Relaxed point defects in Nb2Y3Si3 (P63/mcm)

Each is one defect in a periodic cell, named by the atoms that it adds and removes. Nearby atoms may have rearranged, and its site needn't be the most stable one. Unless it was free, the lattice is the bulk crystal's, which may come from another functional.

One interstitial He atom (HeNb4Si6Y6), relaxed in r2SCAN with the lattice free:
17
Lattice="0 0 -5.6446 -4.1163 -7.1297 0 -4.1163 7.1297 0" pbc="T T T"
Nb -4.158 -2.301 -5.563
Nb -4.158 2.452 -5.563
Y -5.256 -5.152 -4.232
Y -1.14 -1.827 -4.232
Y -6.078 0.075 -4.232
Si -2.54 -4.252 -4.094
Si -6.656 -2.728 -4.094
Si -3.278 0.075 -4.094
He -4.15 -7.068 -2.742
Nb -4.158 -2.301 -2.741
Nb -4.158 2.452 -2.741
Si -5.776 -4.252 -1.389
Si -1.66 -2.728 -1.388
Si -5.038 0.075 -1.388
Y -3.06 -5.153 -1.25
Y -7.176 -1.827 -1.25
Y -2.238 0.075 -1.25
